Relaxed surfaces of SrBaGe4 (P-3m1)

Miller indices refer to the conventional cell with roughly a = 4.2 Å, c = 10.5 Å. A slab's termination, or an adsorbate's site, needn't be the most stable one. Unless it was free, the lattice is the bulk crystal's, which may come from another functional.

A (01-12) slab (5 Ba, 20 Ge and 5 Sr atoms), relaxed in r2SCAN:
30
Lattice="4.1841 0 0 0 12.7677 0 0 0 28.2799" pbc="T T F"
Ge 2.092 6.791 7.764
Ge 0 0.216 7.901
Ba 0 4.063 8.054
Sr 2.092 10.512 8.2
Ge 0 8.059 8.423
Ge 2.092 1.501 8.497
Ge 0 8.874 10.914
Ge 2.092 2.357 10.978
Ba 2.092 6.31 11.111
Sr 0 12.71 11.152
Ge 0 3.797 11.407
Ge 2.092 10.317 11.39
Ge 0 4.446 13.939
Ge 2.092 10.963 13.906
Sr 2.092 2.057 14.14
Ba 0 8.441 14.14
Ge 0 12.435 14.34
Ge 2.092 5.918 14.374
Ge 0 0.317 16.873
Ge 2.092 6.564 16.89
Sr 0 4.171 17.128
Ba 2.092 10.571 17.169
Ge 2.092 1.756 17.302
Ge 0 8.008 17.366
Ge 2.092 2.612 19.783
Ge 0 8.822 19.857
Sr 2.092 6.37 20.08
Ba 0 0.05 20.225
Ge 0 3.898 20.379
Ge 2.092 10.09 20.516

A (10-12) slab (5 Ba, 20 Ge and 5 Sr atoms), relaxed in r2SCAN:
30
Lattice="4.1841 0 0 0 12.7677 0 0 0 29.3605" pbc="T T F"
Ge 2.092 1.557 8.07
Ge 0 8.101 8.167
Ba 0 4.624 8.6
Sr 2.092 10.87 8.738
Ge 0 1.005 9.351
Ge 2.092 7.621 9.528
Ge 0 11.797 10.948
Ge 2.092 5.527 10.977
Ba 2.092 2.295 11.651
Sr 0 8.682 11.697
Ge 2.092 11.827 12.443
Ge 0 5.553 12.498
Ge 0 3.405 13.947
Ge 2.092 9.665 13.883
Ba 0 0.214 14.68
Sr 2.092 6.597 14.68
Ge 0 9.79 15.414
Ge 2.092 3.53 15.477
Ge 2.092 1.368 16.918
Ge 0 7.642 16.863
Sr 0 4.513 17.664
Ba 2.092 10.9 17.709
Ge 0 1.398 18.412
Ge 2.092 7.668 18.383
Ge 2.092 5.574 19.833
Ge 0 12.19 20.009
Sr 2.092 2.325 20.622
Ba 0 8.571 20.761
Ge 0 5.094 21.194
Ge 2.092 11.638 21.291

A (01-13) slab (10 Ba, 40 Ge and 10 Sr atoms), relaxed in r2SCAN:
60
Lattice="8.3682 0 0 -2.0921 15.1217 0 0 0 28.3943" pbc="T T F"
Ba -0.074 2.83 7.993
Ge 2.1 14.649 8.447
Ge 6.291 14.651 8.508
Ge 2.176 0.93 8.88
Ge 6.249 0.645 9.144
Sr 4.188 12.33 9.331
Sr 0.002 12.356 9.297
Ge -0.001 8.71 9.527
Ge 4.187 8.741 9.513
Ge 2.087 10.078 9.92
Ge 6.284 10.087 9.914
Ba 2.113 6.269 10.269
Ba 6.257 6.262 10.272
Ge 6.268 2.319 11.029
Ge 4.173 3.811 10.968
Ge 2.107 2.276 11.062
Ge 0.017 3.804 11.072
Sr -2.082 15.066 11.795
Sr 2.081 15.051 11.787
Ge 2.09 11.291 12.275
Ge 6.279 11.285 12.279
Ge -0.001 12.798 12.484
Ge 4.185 12.792 12.501
Ba 0.002 8.829 12.878
Ba 4.183 8.839 12.876
Ge -0.002 4.893 13.42
Ge 4.188 4.864 13.395
Ge 2.105 6.39 13.564
Ge 6.265 6.397 13.56
Sr 2.092 2.605 14.197
Sr 6.276 2.605 14.197
Ge -0.013 13.941 14.831
Ge 4.196 13.934 14.834
Ge -0.004 0.345 14.999
Ge 4.186 0.316 14.974
Ba 2.09 11.502 15.517
Ba 6.277 11.493 15.519
Ge 2.093 7.533 15.91
Ge 6.275 7.539 15.893
Ge 0.002 9.04 16.119
Ge 4.182 9.047 16.115
Sr 0.011 5.28 16.607
Sr 4.174 5.266 16.599
Ge 4.167 1.406 17.322
Ge 2.077 2.933 17.332
Ge 0.011 1.399 17.426
Ge 6.285 2.891 17.365
Ba -0.021 14.062 18.125
Ba 4.203 14.07 18.122
Ge 4.177 10.244 18.48
Ge 0.005 10.253 18.474
Ge 2.093 11.621 18.868
Ge 6.273 11.591 18.881
Sr 2.09 7.976 19.097
Sr 6.273 8.002 19.063
Ge 6.303 4.565 19.25
Ge 2.008 4.28 19.515
Ge -0.008 5.683 19.947
Ge 4.169 5.681 19.887
Ba 4.258 2.38 20.401

A (01-11) slab (10 Ba, 40 Ge and 10 Sr atoms), relaxed in r2SCAN:
60
Lattice="4.1841 0 0 0 22.2374 0 0 0 32.9286" pbc="T T F"
Ge 0 19.339 7.853
Ba 0 4.941 7.987
Ge 2.092 7.416 8.28
Ge 0 8.495 9.217
Ge 2.092 19.693 9.185
Sr 0 0.025 9.639
Sr 2.092 10.885 9.629
Ge 2.092 2.499 9.851
Ge 0 13.338 9.976
Ba 0 17.056 10.797
Ge 0 3.565 10.948
Ge 2.092 14.365 10.928
Ba 2.092 6.064 11.388
Ge 2.092 19.767 11.681
Ge 0 8.584 11.848
Ge 0 21.033 12.555
Ge 2.092 9.851 12.674
Sr 2.092 1.232 12.925
Sr 0 12.22 13.067
Ge 2.092 14.616 13.49
Ge 0 3.533 13.551
Ge 0 15.927 14.193
Ge 2.092 4.806 14.415
Ba 2.092 18.41 14.598
Ba 0 7.323 14.852
Ge 0 20.961 15.111
Ge 2.092 9.82 15.272
Ge 2.092 0.02 15.92
Ge 0 11.101 16.104
Sr 0 2.362 16.464
Sr 2.092 13.48 16.464
Ge 0 15.86 16.825
Ge 2.092 4.703 17.008
Ge 2.092 17.141 17.657
Ge 0 6 17.818
Ba 0 19.638 18.077
Ba 2.092 8.551 18.33
Ge 2.092 22.155 18.513
Ge 0 11.034 18.735
Ge 0 1.19 19.377
Ge 2.092 12.345 19.439
Sr 0 14.741 19.861
Sr 2.092 3.492 20.004
Ge 2.092 17.11 20.254
Ge 0 5.928 20.373
Ge 0 18.377 21.081
Ge 2.092 7.194 21.247
Ba 2.092 20.897 21.54
Ge 0 1.159 21.98
Ge 2.092 12.596 22.001
Ba 0 9.905 22.131
Ge 0 13.623 22.953
Ge 2.092 2.224 23.077
Sr 0 4.699 23.29
Sr 2.092 16.076 23.3
Ge 2.092 7.268 23.744
Ge 0 18.466 23.712
Ge 2.092 19.545 24.648
Ba 0 22.02 24.942
Ge 0 7.622 25.075
